Relaxed structures from a DFT study of gaseous AsCl2(SMe); name: dichloro(methanethiolato)arsine

They can include metastable forms and fragments. An ion may have rearranged or come apart. Learned potentials proposed many of the starting structures.

The neutral form of AsCl2(SMe) (1 As, 1 C, 2 Cl, 3 H and 1 S atoms, singlet), relaxed in ωB97X-D3(BJ):
8
pbc="F F F"
As -1.793 -0.459 -0.849
Cl -1.831 -1.268 1.171
Cl -1.882 1.641 -0.289
C 1.157 0.081 0.117
S 0.338 -0.659 -1.313
H 0.905 -0.467 1.023
H 0.877 1.128 0.213
H 2.228 0.004 -0.072

The cation of AsCl2(SMe) (1 As, 1 C, 2 Cl, 3 H and 1 S atoms, charge +1, doublet), relaxed in ωB97X-D3(BJ):
8
pbc="F F F"
As -2.088 0.046 -0.518
Cl -2.06 -0.483 1.554
Cl -1.195 1.966 -0.449
C 1.175 -0.226 -0.056
S -0.108 -1.238 -0.739
H 2.05 -0.857 0.096
H 0.831 0.219 0.881
H 1.395 0.574 -0.77

The anion of AsCl2(SMe) (1 As, 1 C, 2 Cl, 3 H and 1 S atoms, charge -1, doublet), relaxed in ωB97X-D3(BJ):
8
pbc="F F F"
As -1.397 -0.867 -1.107
Cl -2.201 -0.105 1.132
Cl -0.598 -1.609 -3.283
C 0.837 0.573 0.784
S 0.71 -0.173 -0.856
H 0.607 -0.146 1.567
H 0.167 1.424 0.888
H 1.876 0.903 0.874

The neutral form of AsCl(SMe) (1 As, 1 C, 1 Cl, 3 H and 1 S atoms, doublet), relaxed in ωB97X-D3(BJ):
7
pbc="F F F"
As 0.026 -1.22 -1.896
Cl -1.573 -1.951 -0.61
C 0.207 0.713 0.576
S 1.339 -0.283 -0.429
H -0.292 1.463 -0.035
H -0.526 0.072 1.062
H 0.819 1.206 1.332

The cation of AsCl(SMe) (1 As, 1 C, 1 Cl, 3 H and 1 S atoms, charge +1, singlet), relaxed in ωB97X-D3(BJ):
7
pbc="F F F"
As 0.136 -1.526 -1.71
Cl -1.787 -1.295 -0.93
C 0.227 0.63 0.628
S 1.292 -0.2 -0.573
H -0.542 1.199 0.107
H -0.214 -0.106 1.299
H 0.889 1.298 1.178

The anion of AsCl(SMe) (1 As, 1 C, 1 Cl, 3 H and 1 S atoms, charge -1, singlet), relaxed in ωB97X-D3(BJ):
7
pbc="F F F"
As -0.447 -1.515 -1.539
Cl -2.341 -1.935 -0.277
C 0.525 0.829 0.387
S 0.932 -0.912 0.055
H 0.608 1.414 -0.53
H -0.496 0.899 0.764
H 1.218 1.22 1.14
